Relaxed point defects in Ag2HgSiSe3S (Cm)

Each is one defect in a periodic cell, named by the atoms that it adds and removes. Nearby atoms may have rearranged, and its site needn't be the most stable one. Unless it was free, the lattice is the bulk crystal's, which may come from another functional.

One interstitial Fe atom (Ag12FeHg6S6Se18Si6, charge +3, atomic moments summing to 4.5 μB), loosely relaxed in HSE06:
49
Lattice="-8.1724 4.0459 5.7908 -4.1772 8.0918 -5.8388 -4.1772 -8.0918 -5.8388" pbc="T T T"
S -8.415 -0.035 -9.953
Si -10.18 0.009 -8.829
Se -6.331 -2.226 -7.476
Se -6.51 2.228 -7.487
Se -10.453 1.764 -7.405
Ag -8.482 -2.198 -5.955
Ag -4.291 -1.87 -5.958
Ag -4.601 2.079 -5.808
Ag -4.289 -6.298 -5.742
Ag -12.504 1.812 -5.737
Ag -8.524 2.207 -5.709
Ag -8.356 6.067 -5.716
Se -11.994 4.106 -4.558
Se -7.691 8.33 -4.561
Se -3.903 -4 -4.477
Se -7.911 -0.046 -4.492
Se -3.737 4.108 -4.462
S -4.474 0.028 -4.372
S -8.43 -3.931 -4.169
S -12.543 -0.114 -4.203
S -8.431 4.121 -4.175
Si -14.305 0.041 -3.064
Si -6.151 -0.001 -3.055
Si -10.225 3.982 -3.09
Si -2.186 -4.116 -3.039
Si -10.14 -3.952 -2.989
Hg -10.071 -0.065 -3.017
Hg -14.095 4.041 -3.032
Hg -5.895 4.066 -2.981
Hg -9.427 7.4 -3.044
Hg -6.031 -4.103 -2.896
Hg -2.475 0.339 -2.947
Se -10.265 10.257 -1.796
Se -2.068 -2.187 -1.707
Se -6.284 1.8 -1.671
Se -10.364 2.199 -1.704
Se -6.074 -1.771 -1.635
Se -10.571 5.72 -1.612
Se -6.352 6.295 -1.643
Se -10.353 -2.244 -1.54
Se -2.088 2.379 -1.489
Ag -8.191 -1.75 -0.153
Ag -8.369 1.828 -0.083
Ag -4.355 2.474 -0.113
Ag -8.523 6.227 -0.098
Ag -12.31 10.367 -0.087
Se -7.917 4.013 1.548
S -8.473 -0.001 1.712
Fe -8.151 1.972 2.831

One interstitial Fe atom (Ag12FeHg6S6Se18Si6, charge +2, atomic moments summing to 3.7 μB), relaxed in HSE06:
49
Lattice="-8.1724 4.0459 5.7908 -4.1772 8.0918 -5.8388 -4.1772 -8.0918 -5.8388" pbc="T T T"
S -8.405 -0.038 -9.932
Si -10.18 0.012 -8.823
Se -6.31 -2.257 -7.459
Se -6.504 2.204 -7.483
Se -10.473 1.752 -7.385
Ag -8.471 -2.102 -5.959
Ag -4.304 -1.912 -5.857
Ag -4.237 -6.374 -5.819
Ag -4.581 2.082 -5.811
Ag -8.521 2.284 -5.757
Ag -12.561 1.853 -5.711
Ag -8.403 6.068 -5.699
Se -7.685 8.323 -4.553
Se -3.948 -4.085 -4.479
Se -7.899 0.029 -4.488
Se -11.99 4.133 -4.546
S -4.434 0.058 -4.351
Se -3.754 4.112 -4.446
S -8.413 -3.902 -4.222
S -12.549 -0.087 -4.207
S -8.43 4.138 -4.148
Si -14.311 0.01 -3.06
Si -6.124 0.003 -3.057
Si -10.231 4.027 -3.074
Si -2.207 -4.13 -3.047
Si -10.141 -3.952 -3.038
Hg -10.074 -0.015 -3.025
Hg -14.081 4.012 -2.998
Hg -9.49 7.582 -2.983
Hg -6.097 -4.136 -2.94
Hg -2.34 0.172 -2.945
Hg -5.91 4.05 -2.943
Se -10.223 10.309 -1.772
Se -2.122 -2.255 -1.671
Se -6.082 -1.787 -1.665
Se -10.413 2.247 -1.69
Se -10.325 -2.219 -1.599
Se -6.264 1.784 -1.643
Se -10.559 5.786 -1.612
Se -6.357 6.298 -1.636
Se -2.083 2.308 -1.545
Ag -8.191 -1.725 -0.166
Ag -8.404 1.744 -0.137
Ag -4.298 2.461 -0.121
Ag -8.523 6.198 -0.053
Ag -12.321 10.374 -0.076
Se -7.859 4.008 1.473
S -8.534 -0.043 1.684
Fe -8.143 1.951 2.833

One interstitial Fe atom (Ag12FeHg6S6Se18Si6, charge +1, atomic moments summing to 3 μB), relaxed in HSE06:
49
Lattice="-8.1724 4.0459 5.7908 -4.1772 8.0918 -5.8388 -4.1772 -8.0918 -5.8388" pbc="T T T"
S -8.411 0.011 -9.934
Si -10.199 0.015 -8.842
Si -6.279 3.856 -8.774
Se -6.245 -2.303 -7.403
Se -10.498 1.759 -7.401
Se -6.414 2.056 -7.44
Ag -8.44 -2.112 -5.949
Ag -4.28 6.452 -5.941
Ag -12.666 2.008 -5.768
Ag -8.506 2.235 -5.808
Ag -4.423 2.171 -5.836
Ag -4.287 -1.993 -5.667
Ag -8.54 6.078 -5.648
Se -7.718 8.287 -4.553
Se -3.774 -4.232 -4.48
Se -11.948 4.218 -4.546
Se -8.011 0.015 -4.433
S -4.559 0.103 -4.383
Se -3.766 4.22 -4.443
S -12.583 0.025 -4.254
S -8.236 -3.955 -4.239
S -8.431 4.086 -4.169
Si -9.996 -4.007 -3.109
Si -14.325 0.008 -3.065
Si -6.198 0.016 -3.052
Hg -2.332 0.054 -3.144
Si -10.206 4.033 -3.051
Hg -5.922 -4.149 -2.973
Hg -10.211 -0.053 -2.98
Hg -14.022 3.901 -2.998
Hg -5.928 4.048 -2.942
Hg -9.636 7.811 -2.922
Se -10.33 10.283 -1.837
Se -6.152 -1.793 -1.683
Se -10.469 2.251 -1.668
Se -2.118 2.252 -1.66
Se -10.228 -2.31 -1.602
Se -6.322 1.785 -1.62
Se -10.416 5.785 -1.576
Se -6.328 6.313 -1.634
Se -2.232 -2.458 -1.519
Ag -12.455 -2.441 -0.21
Ag -4.274 2.42 -0.168
Ag -8.192 -1.514 -0.074
Ag -8.494 1.639 -0.101
Ag -8.432 6.164 0.068
Se -7.556 3.98 1.263
S -8.399 0.059 1.877
Fe -8.55 2.368 2.814

One interstitial Fe atom (Ag12FeHg6S6Se18Si6, atomic moments summing to 2.1 μB), loosely relaxed in HSE06:
49
Lattice="-8.1724 4.0459 5.7908 -4.1772 8.0918 -5.8388 -4.1772 -8.0918 -5.8388" pbc="T T T"
S -8.426 0.159 -9.948
Si -10.215 0.035 -8.858
Se -6.348 2.04 -7.452
Se -6.239 -2.384 -7.398
Se -10.517 1.759 -7.391
Se -6.281 5.56 -7.216
Ag -8.404 -2.056 -5.914
Ag -8.453 2.227 -5.872
Ag -4.345 2.251 -5.861
Ag -4.299 -2.051 -5.65
Ag -12.698 2.071 -5.735
Ag -8.488 6.063 -5.733
Se -3.704 -4.265 -4.461
S -4.807 0.14 -4.519
Se -11.966 4.251 -4.515
Se -7.759 8.27 -4.542
Se -8.166 0.05 -4.368
Se -3.794 4.281 -4.438
S -8.167 -3.973 -4.27
S -12.625 0.038 -4.29
S -8.457 4.08 -4.2
Si -9.92 -3.987 -3.112
Si -6.302 0.03 -3.056
Hg -5.883 -4.169 -3.003
Hg -14.06 3.84 -2.97
Si -10.216 4.014 -3.046
Hg -5.987 3.97 -2.982
Hg -10.381 -0.121 -2.948
Hg -9.721 7.813 -2.942
Si -14.378 7.936 -2.945
Se -2.176 2.02 -1.961
Se -10.289 10.3 -1.853
Se -6.164 -1.792 -1.708
Se -10.472 2.239 -1.664
Se -6.251 6.302 -1.683
Se -6.326 1.773 -1.573
Se -10.175 -2.337 -1.534
Se -10.351 5.753 -1.549
Ag -12.585 -2.463 -0.402
Ag -4.099 2.408 -0.252
Ag -12.311 10.605 -0.107
Ag -8.15 -1.439 -0.036
Ag -8.519 1.814 -0.002
Ag -8.304 6.193 0.008
Se -7.488 4.052 1.322
S -8.347 0.114 1.889
Hg -10.65 3.506 2.097
Si -10.182 8.013 2.767
Fe -8.481 2.476 2.918
